Relaxed structures from a DFT study of interstitial H in amorphous In-Ga-Zn oxide (In:Ga:Zn = 4:2:3)

They can include metastable forms and reference structures, such as a clean host or a free molecule. Learned potentials proposed many of the starting structures, and made any amorphous part.

A periodic cell (Ga16HIn32O96Zn24, charge +1), relaxed in HSE06:
169
Lattice="13.0016 0 0 0 13.0016 0 0 0 13.0016" pbc="T T T"
O 8.515 0.926 0.027
In 5.173 1.878 0.27
O 7.869 8.624 0.302
In 7.54 10.68 0.314
O 1.47 12.521 0.63
Zn 9.65 4.251 0.675
O 12.462 1.696 0.795
O 9.81 6.216 0.753
O 3.269 2.411 0.877
O 4.54 7.901 0.872
O 11.155 11.936 0.911
O 5.805 5.054 1.027
Ga 2.237 3.897 1.081
Ga 4.244 9.696 1.199
O 2.929 5.537 1.343
O 5.673 10.806 1.387
Zn 12.722 12.871 1.444
Zn 1.543 6.937 1.47
O 12.576 7.069 1.482
O 10.622 9.392 1.547
Ga 4.553 6.255 1.682
O 6.078 1.045 1.862
In 8.897 7.719 1.936
In 8.1 1.022 2.023
Ga 12.581 2.939 2.099
O 11.087 4.028 2.081
O 8.185 11.713 2.072
O 8.421 3.28 2.235
O 2.893 10.262 2.264
Zn 2.102 12.012 2.38
Zn 5.168 12.43 2.363
O 1.093 3.849 2.527
Ga 11.957 8.492 2.465
Zn 10.006 11.132 2.461
Zn 11.569 5.809 2.711
In 6.805 4.494 2.875
O 7.569 6.48 2.959
O 3.443 0.106 3.141
O 9.574 0.936 3.413
O 2.047 7.416 3.35
O 10.668 7.477 3.388
O 0.363 12.37 3.373
O 4.889 6.225 3.478
O 8.595 9.249 3.467
O 0.025 9.523 3.509
Zn 2.011 9.277 3.622
Zn 3.869 1.937 3.743
In 10.098 2.936 3.737
O 5.366 3.153 3.814
O 12.284 2.363 3.86
In 7.272 10.764 3.945
O 5.673 12.032 4.192
O 10.685 11.262 4.286
Ga 12.489 11.047 4.388
O 12.433 5.458 4.512
In 6.478 7.255 4.536
Zn 0.554 0.931 4.593
In 0.789 3.89 4.703
O 9.902 4.833 4.704
In 3.272 6.605 4.741
O 2.122 2.313 4.756
O 6.09 9.262 4.789
H 10.834 5.105 4.887
In 9.797 8.538 5
O 7.034 4.67 5.064
In 3.689 12.185 5.081
O 2.896 10.18 5.228
In 9.925 0.008 5.302
O 8.013 12.031 5.528
O 4.511 1.118 5.571
Ga 5.957 3.191 5.565
Zn 6.343 0.125 5.775
O 10.016 2.171 5.779
O 2.155 5.22 5.76
Ga 8.548 5.265 5.91
O 8.324 7.136 5.853
O 12.089 0.395 6.028
In 12.921 6.735 5.985
O 4.818 7.252 6.013
O 1.838 12.985 6.036
O 12.914 10.686 6.198
O 11.399 8.067 6.262
In 4.82 9.495 6.412
O 1.488 7.933 6.517
O 6.931 1.898 6.571
In 2.855 1.75 6.679
O 12.89 3.318 6.651
O 9.356 9.714 6.736
Ga 1.819 9.765 6.704
Ga 11.605 2.072 6.78
O 4.955 11.633 6.836
O 4.903 3.558 7.03
Ga 0.458 12.326 7.127
Zn 3.352 4.654 7.172
O 8.698 4.377 7.45
Zn 8.556 11.374 7.387
O 9.459 0.095 7.511
In 8.759 2.265 7.562
In 8.213 8.226 7.744
In 11.484 9.562 7.701
Zn 5.386 7.011 7.929
O 6.201 8.964 7.932
O 3.281 9.157 7.885
O 12.95 6.019 7.989
O 1.602 11.047 8.017
O 2.294 3.169 8.12
O 3.777 0.967 8.464
O 10.716 2.29 8.482
In 0.5 4.083 8.527
O 3.787 6.1 8.472
O 7.15 6.608 8.488
Ga 4.763 12.425 8.482
O 12.921 0.288 8.58
In 5.672 2.327 8.622
In 1.863 7.298 8.574
O 6.288 0.298 9.049
O 9.93 8.258 8.991
O 12.837 8.495 9.112
O 11 11.05 9.079
In 10.859 0.206 9.153
O 8.031 10.605 9.241
O 7.591 2.966 9.447
In 8.099 5.098 9.412
In 11.472 6.823 9.38
Ga 2.607 10.283 9.425
O 10.093 5.379 9.735
O 4.355 11.088 9.724
Zn 2.863 2.095 9.82
In 6.104 9.82 9.84
O 1.828 5.422 9.927
O 4.37 3.346 10
Ga 3.644 5.031 10.034
Zn 10.714 3.639 10.165
O 2.352 8.544 10.236
Zn 7.575 12.38 10.184
O 12.598 3.554 10.257
In 9.789 9.9 10.328
Zn 0.649 12.742 10.286
O 9.115 0.496 10.463
O 1.586 11.171 10.711
O 5.616 8.279 11.046
O 1.651 1.341 11.067
O 11.859 0.51 11.153
O 12.394 6.617 11.269
In 0.365 8.578 11.276
In 8.19 2.252 11.404
O 7.343 5.688 11.384
O 6.587 11.225 11.503
O 4.383 5.718 11.564
Zn 0.99 5.58 11.715
O 10.993 8.805 11.688
In 12.952 2.318 11.843
In 3.696 7.863 11.848
Zn 4.652 11.577 11.799
O 9.866 3.314 11.938
Zn 7.095 7.485 12.018
O 6.385 3.043 12.146
O 9.521 10.978 12.135
O 4.304 0.355 12.238
Ga 5.932 4.841 12.181
In 10.209 0.012 12.332
O 1.76 7.33 12.519
O 3.565 10.071 12.492
Zn 1.732 10.874 12.628
O 1 3.957 12.72
Zn 11.134 6.985 12.68
Zn 2.522 0.874 12.777
O 0.065 9.904 12.851
Ga 11.216 10.187 12.983

A periodic cell (Ga16HIn32O96Zn24, charge -1), relaxed in r2SCAN:
169
Lattice="13.0016 0 0 0 13.0016 0 0 0 13.0016" pbc="T T T"
O 8.495 0.973 0.016
In 5.163 1.877 0.082
Zn 11.448 6.387 0.284
O 7.814 8.694 0.266
In 7.458 10.752 0.288
O 1.424 12.524 0.555
O 3.259 2.394 0.711
Zn 9.607 4.195 0.741
O 9.645 6.159 0.65
O 12.319 1.705 0.835
O 4.624 7.941 0.779
O 11.163 11.847 0.881
Ga 2.234 3.857 1.033
O 5.777 5.162 1.036
O 2.963 5.483 1.173
Ga 4.191 9.699 1.192
Zn 1.612 6.901 1.358
O 10.639 9.265 1.424
O 5.632 10.818 1.421
Zn 12.681 12.884 1.413
O 12.72 7.007 1.568
O 6.029 1.049 1.713
Ga 4.46 6.362 1.738
In 8.905 7.755 1.85
In 8.048 1.07 2.02
O 8.18 11.785 2.021
Ga 12.573 3.023 2.087
O 11.12 4.167 2.1
O 8.39 3.299 2.177
O 2.874 10.342 2.255
Zn 2.114 12.084 2.318
Zn 5.109 12.482 2.309
Ga 11.986 8.422 2.421
Zn 9.956 10.998 2.408
O 1.187 3.741 2.53
In 6.782 4.579 2.843
O 7.599 6.555 2.921
O 2.675 7.545 2.859
O 3.431 0.224 3.086
O 0.082 9.61 3.22
O 8.706 9.402 3.349
O 0.37 12.482 3.284
O 9.56 0.968 3.394
O 10.659 7.531 3.383
Zn 11.241 5.686 3.454
O 4.941 6.12 3.496
Zn 2.018 9.22 3.58
Zn 3.894 2.026 3.76
In 10.09 2.959 3.759
O 5.463 3.128 3.811
O 12.283 2.447 3.872
In 7.259 10.823 3.851
O 5.705 12.162 4.135
Ga 12.541 11.07 4.202
O 10.717 11.225 4.214
O 12.842 5.726 4.501
Zn 0.555 0.994 4.554
O 9.91 4.827 4.597
In 6.503 7.201 4.561
O 2.133 2.33 4.731
In 0.849 3.959 4.695
In 3.234 6.736 4.676
O 6.217 9.271 4.76
In 9.88 8.71 4.961
In 3.709 12.329 5.048
O 7.018 4.816 5.073
O 3.076 10.362 5.159
In 9.97 0.006 5.261
O 1.647 8.22 5.424
O 8.042 12.058 5.468
O 4.497 1.225 5.608
Ga 6.02 3.278 5.572
Zn 6.376 0.188 5.744
O 2.316 5.219 5.723
O 10.059 2.175 5.79
Ga 8.668 5.287 5.823
O 8.435 7.188 5.761
O 0.092 10.759 5.923
O 12.084 0.399 5.974
O 4.815 7.331 5.975
O 1.839 0.031 6.063
In 0.147 6.884 6.145
O 11.546 8.239 6.199
In 4.834 9.589 6.287
Ga 1.8 9.813 6.45
O 6.982 1.928 6.498
In 2.776 1.82 6.696
O 0.034 3.238 6.657
O 9.351 9.765 6.74
Ga 11.655 2.092 6.77
O 5.073 11.732 6.798
Ga 0.417 12.298 7.044
O 5.029 3.662 7.084
Zn 3.447 4.718 7.16
Zn 8.494 11.439 7.324
O 8.712 4.409 7.404
O 9.456 0.124 7.496
In 8.783 2.297 7.534
In 8.118 8.243 7.594
O 3.221 9.169 7.701
O 12.364 5.792 7.889
Zn 5.353 7.086 7.864
O 6.155 9.021 7.87
In 11.35 9.396 7.875
O 1.379 10.874 7.969
O 2.366 3.268 8.153
O 7.099 6.601 8.325
In 2.089 7.34 8.419
Ga 4.755 12.488 8.434
O 12.902 0.294 8.509
O 3.707 0.986 8.463
O 10.745 2.332 8.483
In 0.524 4.153 8.532
O 3.913 6.068 8.549
H 12.507 6.56 8.487
In 5.652 2.376 8.645
In 10.845 0.223 9.135
O 6.244 0.39 9.055
O 9.6 8.366 9.057
O 10.986 11.057 9.083
O 7.906 10.836 9.156
In 7.95 5.102 9.328
O 12.472 8.153 9.276
Ga 2.543 10.327 9.321
O 7.606 2.971 9.434
O 4.313 11.1 9.611
Zn 2.84 2.104 9.849
In 6.077 9.891 9.772
O 1.826 5.368 9.931
O 9.876 5.372 9.911
O 4.378 3.302 10.102
Zn 10.724 3.708 10.07
Ga 3.647 4.992 10.068
O 2.334 8.622 10.159
Zn 7.494 12.523 10.226
Zn 0.644 12.831 10.229
O 12.594 3.634 10.271
In 10.802 7.111 10.253
In 9.566 10.116 10.294
O 9.114 0.525 10.461
O 1.737 11.374 10.646
O 5.616 8.317 10.949
O 1.538 1.448 11.045
O 11.844 0.489 11.134
In 0.39 8.403 11.226
O 7.282 5.766 11.325
In 8.279 2.339 11.406
O 10.734 8.847 11.514
O 6.497 11.298 11.471
O 4.374 5.749 11.56
O 12.301 6.51 11.592
Zn 0.958 5.459 11.655
Zn 4.509 11.585 11.688
In 3.721 7.883 11.784
In 12.776 2.353 11.868
O 4.231 0.402 12.01
O 10.058 3.244 11.984
Zn 7.07 7.542 11.997
O 6.465 3.132 12.154
Ga 5.928 4.919 12.222
O 9.418 11.051 12.164
In 10.208 0.046 12.379
O 1.793 7.27 12.402
O 3.511 10.082 12.468
Zn 1.657 10.883 12.526
O 12.993 9.888 12.606
Zn 2.46 0.873 12.68
O 0.831 3.955 12.82
Ga 11.15 10.113 12.869

A periodic cell (Ga16HIn32O96Zn24, charge -1), relaxed in HSE06:
169
Lattice="13.0016 0 0 0 13.0016 0 0 0 13.0016" pbc="T T T"
O 8.534 0.996 0.028
In 5.155 1.872 0.111
Zn 11.46 6.416 0.304
O 7.788 8.692 0.312
In 7.444 10.74 0.297
O 1.429 12.509 0.539
O 3.254 2.393 0.71
O 9.658 6.187 0.676
O 12.346 1.726 0.825
Zn 9.589 4.224 0.759
O 4.604 7.945 0.771
O 11.17 11.842 0.845
Ga 2.229 3.853 1.039
O 5.788 5.182 1.04
O 2.972 5.472 1.166
Ga 4.168 9.703 1.171
Zn 1.624 6.897 1.346
O 5.592 10.844 1.346
O 10.641 9.27 1.435
Zn 12.684 12.891 1.386
O 12.736 7.034 1.577
O 6.053 1.051 1.716
Ga 4.455 6.37 1.735
In 8.905 7.763 1.869
In 8.059 1.089 2.013
O 8.169 11.764 2.026
Ga 12.569 3.033 2.092
O 11.117 4.173 2.115
O 8.375 3.321 2.188
O 2.868 10.337 2.251
Zn 2.128 12.092 2.307
Zn 5.148 12.475 2.323
Ga 11.982 8.43 2.435
Zn 9.964 11.009 2.401
O 1.179 3.755 2.533
In 6.771 4.593 2.855
O 7.614 6.56 2.945
O 2.689 7.53 2.854
O 3.457 0.207 3.095
O 0.076 9.63 3.203
O 0.383 12.508 3.257
O 9.534 1.001 3.404
O 10.676 7.529 3.402
O 8.74 9.396 3.391
Zn 11.257 5.681 3.501
O 4.956 6.145 3.486
Zn 2.009 9.204 3.56
Zn 3.888 2.022 3.771
In 10.09 2.971 3.763
O 5.451 3.142 3.816
O 12.278 2.465 3.871
In 7.311 10.824 3.897
O 5.736 12.138 4.144
Ga 12.553 11.101 4.174
O 10.742 11.304 4.183
Zn 0.547 1.003 4.55
O 9.905 4.82 4.616
O 12.849 5.727 4.567
In 6.506 7.216 4.555
O 2.119 2.323 4.739
In 0.858 3.965 4.709
In 3.246 6.738 4.669
O 6.254 9.276 4.785
In 9.874 8.65 4.992
In 3.735 12.327 5.048
O 7.014 4.805 5.074
O 3.124 10.369 5.164
In 9.983 0.03 5.253
O 1.662 8.232 5.396
O 8.078 12.062 5.477
O 4.5 1.219 5.603
Ga 6.024 3.264 5.572
Zn 6.394 0.179 5.75
O 2.389 5.179 5.668
O 10.065 2.174 5.791
Ga 8.653 5.269 5.831
O 8.427 7.169 5.785
O 0.144 10.788 5.869
O 12.098 0.416 5.969
O 4.826 7.343 5.958
O 1.866 0.024 6.077
In 0.161 6.916 6.183
O 11.559 8.265 6.223
In 4.854 9.598 6.29
Ga 1.82 9.824 6.419
O 7.007 1.922 6.475
In 2.787 1.805 6.688
O 0.019 3.251 6.665
O 9.335 9.729 6.743
Ga 11.654 2.094 6.777
O 5.099 11.738 6.807
Ga 0.429 12.29 7.026
O 5.041 3.634 7.091
Zn 3.452 4.694 7.158
Zn 8.534 11.428 7.33
O 8.692 4.396 7.41
O 9.468 0.128 7.494
In 8.787 2.298 7.527
In 8.1 8.225 7.609
O 3.239 9.181 7.685
Zn 5.355 7.067 7.843
O 12.36 5.792 7.907
O 6.154 9.009 7.878
In 11.296 9.363 7.919
O 1.37 10.845 7.948
O 2.345 3.253 8.125
O 7.093 6.587 8.341
In 2.112 7.349 8.361
Ga 4.759 12.496 8.435
O 12.873 0.247 8.5
O 3.708 0.985 8.455
O 10.736 2.325 8.481
In 0.518 4.16 8.531
O 3.906 6.061 8.537
H 12.496 6.551 8.51
In 5.652 2.386 8.665
In 10.832 0.223 9.135
O 6.231 0.41 9.067
O 9.57 8.364 9.067
O 10.928 11.045 9.086
O 7.886 10.829 9.156
In 7.957 5.101 9.34
O 12.409 8.162 9.317
Ga 2.541 10.318 9.299
O 7.596 2.982 9.447
O 4.313 11.102 9.601
Zn 2.827 2.114 9.818
In 6.06 9.892 9.764
O 1.827 5.329 9.932
O 9.883 5.394 9.88
O 4.363 3.31 10.083
Zn 10.721 3.725 10.098
Ga 3.646 5 10.065
O 2.339 8.602 10.126
Zn 7.483 12.519 10.219
Zn 0.633 12.821 10.216
O 12.592 3.606 10.262
In 10.77 7.126 10.296
In 9.525 10.113 10.304
O 9.099 0.531 10.468
O 1.727 11.358 10.616
O 1.548 1.43 11.033
O 5.618 8.339 10.963
O 11.828 0.505 11.13
In 0.422 8.374 11.193
O 7.28 5.766 11.336
In 8.261 2.341 11.416
O 4.389 5.755 11.545
O 6.504 11.279 11.467
Zn 0.949 5.452 11.643
O 12.298 6.523 11.6
O 10.597 8.816 11.555
Zn 4.525 11.566 11.708
In 3.726 7.883 11.774
In 12.812 2.342 11.859
O 9.992 3.3 11.975
Zn 7.058 7.546 12.018
O 4.255 0.382 12.056
O 6.438 3.119 12.16
Ga 5.929 4.916 12.228
O 9.397 11.057 12.163
In 10.199 0.029 12.36
O 1.806 7.266 12.383
O 12.949 9.871 12.517
O 3.481 10.067 12.451
Zn 1.622 10.876 12.494
Zn 2.474 0.86 12.669
O 0.846 3.946 12.81
Ga 11.123 10.09 12.858

A periodic cell (Ga16HIn32O96Zn24, charge -1), relaxed in r2SCAN:
169
Lattice="13.0016 0 0 0 13.0016 0 0 0 13.0016" pbc="T T T"
O 8.42 0.888 -0.001
In 5.151 1.881 0.202
O 7.86 8.687 0.252
In 7.519 10.743 0.286
O 1.435 12.529 0.632
Zn 9.606 4.264 0.705
O 9.647 6.214 0.669
O 4.685 7.911 0.741
O 12.346 1.687 0.826
O 3.237 2.331 0.85
O 11.116 11.94 0.938
Ga 2.208 3.819 1.018
O 5.674 5.135 1.035
O 2.902 5.455 0.987
Ga 4.245 9.653 1.197
Zn 1.468 6.845 1.284
O 12.57 7.12 1.3
O 5.673 10.787 1.43
O 10.64 9.373 1.54
Zn 12.688 12.875 1.467
Ga 4.311 6.372 1.732
O 6.014 1.017 1.81
In 8.864 7.752 1.887
In 8.046 1.044 2.019
O 8.178 11.758 2.048
Ga 12.533 2.996 2.085
O 11.039 4.078 2.109
O 8.341 3.281 2.18
O 2.93 10.258 2.306
Zn 5.081 12.425 2.327
Ga 11.973 8.398 2.426
Zn 2.075 11.96 2.371
O 1.122 3.787 2.496
Zn 9.956 11.054 2.478
O 2.72 7.403 2.66
In 6.705 4.557 2.818
O 7.578 6.513 2.951
O 3.385 0.132 3.106
Zn 11.144 5.656 3.317
O 9.558 0.925 3.396
O 10.625 7.508 3.377
O 8.624 9.343 3.39
O 0.348 12.344 3.368
O 4.903 6.058 3.479
O 0.094 9.421 3.463
Zn 2.104 9.079 3.565
Zn 3.864 1.946 3.704
In 10.03 2.937 3.755
O 5.389 3.104 3.791
O 12.28 2.396 3.865
In 7.202 10.778 3.854
O 5.636 12.074 4.159
O 12.814 5.72 4.318
Ga 12.525 10.955 4.341
O 10.705 11.174 4.285
Zn 0.535 0.952 4.559
O 9.933 4.81 4.633
In 3.241 6.664 4.635
In 6.46 7.168 4.576
O 2.134 2.349 4.725
In 0.807 3.936 4.663
O 6.078 9.23 4.691
H 2.017 8.005 4.929
In 9.78 8.633 4.977
O 6.987 4.743 5.052
In 3.651 12.229 5.065
O 2.91 10.258 5.231
In 9.924 12.969 5.285
Ga 5.953 3.238 5.545
O 7.992 12.022 5.488
O 4.49 1.137 5.551
Zn 6.326 0.132 5.763
O 9.972 2.143 5.781
Ga 8.621 5.244 5.803
O 2.145 5.29 5.776
O 8.35 7.142 5.813
O 1.795 0.044 6.017
O 12.053 0.4 6.002
In 12.906 6.726 6.048
O 4.817 7.254 6.003
O 12.909 10.699 6.169
O 11.339 8.044 6.257
In 4.841 9.541 6.331
O 6.897 1.917 6.563
O 12.879 3.332 6.601
In 2.846 1.809 6.661
Ga 11.582 2.091 6.738
Ga 1.863 9.788 6.711
O 9.355 9.738 6.75
O 5.028 11.696 6.808
O 1.134 8.12 6.93
O 4.862 3.582 7.003
Zn 3.351 4.733 7.141
Ga 0.43 12.342 7.092
O 8.638 4.398 7.401
Zn 8.511 11.373 7.366
O 9.424 0.084 7.51
In 8.737 2.28 7.559
In 8.208 8.191 7.699
In 11.557 9.527 7.697
O 3.36 9.239 7.837
Zn 5.305 7.108 7.927
O 6.243 9.03 7.858
O 12.828 5.968 8.039
O 1.576 11.083 8.017
O 2.291 3.207 8.123
O 12.909 0.333 8.546
O 3.766 0.985 8.45
O 10.709 2.3 8.463
In 0.453 4.043 8.519
O 3.729 6.15 8.48
O 7.056 6.636 8.477
Ga 4.787 12.457 8.46
In 5.653 2.349 8.598
In 1.739 7.269 8.717
O 9.854 8.222 9.018
In 10.844 0.193 9.133
O 6.302 0.338 9.051
O 11.048 11.033 9.072
O 8.055 10.68 9.243
O 12.715 8.453 9.262
O 7.571 2.977 9.443
In 8.003 5.115 9.38
Ga 2.637 10.329 9.388
In 11.366 6.776 9.452
O 4.39 11.117 9.696
Zn 2.847 2.101 9.818
O 9.993 5.317 9.765
In 6.142 9.859 9.785
O 1.786 5.383 9.936
O 4.355 3.347 10.002
Ga 3.626 5.033 10.006
Zn 10.664 3.602 10.163
O 2.34 8.635 10.214
Zn 7.582 12.427 10.195
Zn 0.665 12.78 10.227
O 12.548 3.54 10.256
In 9.802 9.889 10.321
O 9.125 0.54 10.454
O 1.745 11.337 10.695
O 1.61 1.386 11.049
O 5.626 8.31 10.965
O 11.857 0.467 11.141
O 12.321 6.514 11.315
In 0.267 8.528 11.345
In 8.168 2.286 11.415
O 7.311 5.719 11.388
O 4.387 5.777 11.479
O 6.561 11.282 11.487
Zn 0.936 5.505 11.71
O 10.979 8.787 11.72
Zn 4.605 11.586 11.743
In 3.706 7.885 11.785
In 12.857 2.285 11.854
O 9.914 3.245 11.989
Zn 7.064 7.518 12.015
O 4.273 0.385 12.111
O 9.517 11.003 12.115
O 6.374 3.11 12.153
Ga 5.887 4.917 12.225
In 10.191 0.046 12.355
O 1.739 7.31 12.37
O 3.556 10.093 12.498
Zn 1.735 10.906 12.579
Zn 2.489 0.835 12.725
O 0.881 3.902 12.734
Zn 11.161 6.886 12.802
O 0.054 9.999 12.802
Ga 11.196 10.202 12.984

A periodic cell (Ga16HIn32O96Zn24, charge -1), relaxed in HSE06:
169
Lattice="13.0016 0 0 0 13.0016 0 0 0 13.0016" pbc="T T T"
O 8.464 0.92 0.005
In 5.143 1.875 0.209
O 7.844 8.681 0.278
In 7.502 10.724 0.294
O 1.444 12.525 0.63
Zn 9.594 4.288 0.719
O 9.651 6.238 0.683
O 4.652 7.917 0.738
O 12.372 1.704 0.823
O 3.235 2.352 0.819
O 11.123 11.943 0.909
Ga 2.197 3.826 1.016
O 5.681 5.151 1.04
O 2.9 5.456 0.989
Ga 4.224 9.662 1.181
Zn 1.476 6.862 1.268
O 12.579 7.159 1.294
O 5.641 10.805 1.378
O 10.645 9.384 1.539
Zn 12.692 12.881 1.451
Ga 4.304 6.377 1.732
O 6.033 1.021 1.797
In 8.855 7.753 1.9
In 8.051 1.064 2.005
O 8.167 11.743 2.043
Ga 12.53 3.004 2.092
O 11.035 4.08 2.12
O 8.326 3.299 2.188
O 2.919 10.259 2.297
Zn 5.117 12.425 2.341
Ga 11.964 8.408 2.434
Zn 2.085 11.975 2.373
O 1.124 3.78 2.502
Zn 9.963 11.07 2.461
O 2.708 7.395 2.671
In 6.693 4.565 2.828
O 7.577 6.519 2.968
O 3.409 0.119 3.124
O 9.524 0.952 3.402
Zn 11.145 5.65 3.353
O 10.631 7.507 3.382
O 8.645 9.334 3.416
O 0.352 12.348 3.363
O 4.906 6.083 3.475
O 0.079 9.43 3.473
Zn 2.094 9.078 3.554
Zn 3.854 1.941 3.742
In 10.025 2.944 3.754
O 5.378 3.11 3.806
O 12.271 2.409 3.866
In 7.249 10.784 3.895
O 5.663 12.06 4.169
Ga 12.516 10.971 4.34
O 10.711 11.242 4.256
O 12.809 5.707 4.369
Zn 0.52 0.947 4.565
O 9.917 4.801 4.643
In 3.25 6.668 4.636
In 6.46 7.182 4.572
O 2.107 2.326 4.748
In 0.813 3.931 4.671
O 6.121 9.24 4.72
O 6.981 4.735 5.046
H 2.054 8.015 4.957
In 9.77 8.581 4.994
In 3.671 12.22 5.071
O 2.94 10.259 5.242
In 9.929 12.99 5.277
O 8.019 12.025 5.496
O 4.476 1.127 5.569
Ga 5.96 3.234 5.553
O 2.196 5.257 5.737
Zn 6.338 0.127 5.771
O 9.973 2.143 5.778
Ga 8.603 5.229 5.807
O 8.346 7.126 5.829
O 1.804 0.012 6.033
O 12.06 0.415 5.999
O 4.833 7.266 5.991
In 12.904 6.734 6.072
O 12.867 10.702 6.169
O 11.347 8.046 6.27
In 4.875 9.549 6.34
O 6.909 1.909 6.554
O 12.865 3.342 6.61
In 2.826 1.771 6.671
Ga 11.578 2.093 6.736
O 9.353 9.708 6.747
Ga 1.911 9.754 6.715
O 5.049 11.699 6.817
O 1.171 8.091 6.94
O 4.892 3.578 7.022
Zn 3.358 4.704 7.141
Ga 0.428 12.314 7.088
O 8.608 4.379 7.397
Zn 8.549 11.361 7.37
O 9.436 0.087 7.506
In 8.739 2.277 7.551
In 8.204 8.177 7.708
In 11.555 9.541 7.687
O 3.401 9.253 7.834
Zn 5.307 7.093 7.912
O 6.256 9.021 7.872
O 1.554 11.03 8.008
O 2.274 3.19 8.105
O 12.839 5.968 8.051
O 12.892 0.292 8.539
O 3.765 0.978 8.45
O 10.703 2.292 8.454
In 0.448 4.038 8.516
O 3.724 6.137 8.473
O 7.058 6.621 8.477
Ga 4.794 12.461 8.464
In 5.655 2.353 8.605
In 1.734 7.241 8.729
O 9.827 8.217 9.034
In 10.838 0.199 9.129
O 6.293 0.354 9.061
O 11.015 11.031 9.054
O 8.049 10.675 9.248
O 12.689 8.456 9.251
In 8.002 5.109 9.381
In 11.354 6.789 9.446
Ga 2.642 10.327 9.382
O 7.566 2.98 9.451
O 9.996 5.319 9.702
O 4.402 11.115 9.689
Zn 2.846 2.101 9.807
In 6.141 9.858 9.785
O 1.793 5.372 9.93
O 4.349 3.349 9.988
Ga 3.634 5.035 10.005
O 12.55 3.523 10.246
Zn 10.667 3.621 10.171
O 2.331 8.626 10.191
Zn 7.58 12.422 10.19
Zn 0.657 12.786 10.228
In 9.8 9.888 10.313
O 9.117 0.544 10.456
O 1.765 11.355 10.674
O 1.607 1.391 11.047
O 5.619 8.327 10.974
O 11.842 0.487 11.137
O 12.308 6.522 11.301
In 0.256 8.519 11.324
In 8.165 2.295 11.42
O 7.3 5.717 11.385
O 4.393 5.779 11.475
O 6.573 11.269 11.49
Zn 0.923 5.507 11.694
O 10.961 8.784 11.714
Zn 4.618 11.575 11.749
In 3.7 7.889 11.779
In 12.868 2.289 11.852
O 9.871 3.298 11.973
Zn 7.05 7.518 12.021
O 4.282 0.371 12.14
O 9.517 10.993 12.104
O 6.362 3.101 12.162
Ga 5.886 4.912 12.232
In 10.184 0.024 12.333
O 1.734 7.314 12.345
O 3.539 10.082 12.481
Zn 1.725 10.914 12.555
Zn 2.495 0.836 12.719
O 0.872 3.911 12.732
O 0.04 10.009 12.735
Zn 11.162 6.921 12.811
Ga 11.19 10.196 12.973
